Relaxed structures from a DFT study of the gas-phase oxidative addition Rh(C2H4)(acac) + NH3 → RhH(C2H4)(acac)(NH2); acac: acetylacetonate

They can include metastable forms and fragments. Learned potentials proposed many of the starting structures.

A free molecule (7 C, 14 H, 1 N, 2 O and 1 Rh atoms, singlet), relaxed in ωB97X-D3(BJ):
25
pbc="F F F"
Rh 0.806 -0.838 -0.56
C 0.192 -2.52 -1.736
H -0.878 -2.646 -1.545
H 0.847 -3.347 -1.448
C 0.632 -1.534 -2.602
H -0.089 -0.894 -3.117
H 1.634 -1.571 -3.039
C -3.145 0.916 0.041
H -3.322 1.223 -1.001
H -3.503 1.702 0.719
H -3.722 -0.005 0.214
C -1.673 0.615 0.221
O -1.213 -0.283 -0.54
C -0.947 1.33 1.203
H -1.502 2.074 1.775
C 0.396 1.142 1.557
C 0.975 1.947 2.697
H 0.245 2.636 3.142
H 1.841 2.518 2.327
H 1.346 1.256 3.469
O 1.229 0.333 1.024
H 0.992 0.335 -1.473
N 2.58 -1.571 -0.343
H 3.185 -0.945 0.18
H 3.092 -1.873 -1.166

The reactants' complex (7 C, 14 H, 1 N, 2 O and 1 Rh atoms, singlet), relaxed in ωB97X-D3(BJ):
25
pbc="F F F"
Rh 0.722 -0.605 -0.747
C 0.37 -2.376 -1.769
H -0.572 -2.817 -1.422
H 1.225 -3.065 -1.745
C 0.351 -1.291 -2.669
H 1.191 -1.123 -3.356
H -0.605 -0.889 -3.023
C -3.3 0.314 0.447
H -3.67 0.676 -0.525
H -3.651 -0.722 0.565
H -3.718 0.936 1.249
C -1.786 0.323 0.431
O -1.264 -0.406 -0.462
C -1.102 1.12 1.378
H -1.719 1.685 2.077
C 0.288 1.256 1.51
C 0.837 2.16 2.592
H 0.048 2.636 3.189
H 1.49 1.572 3.255
H 1.461 2.939 2.125
O 1.174 0.681 0.795
N 2.788 -0.747 -0.963
H 3.182 -0.144 -0.244
H 3.119 -0.423 -1.867
H 3.142 -1.688 -0.818
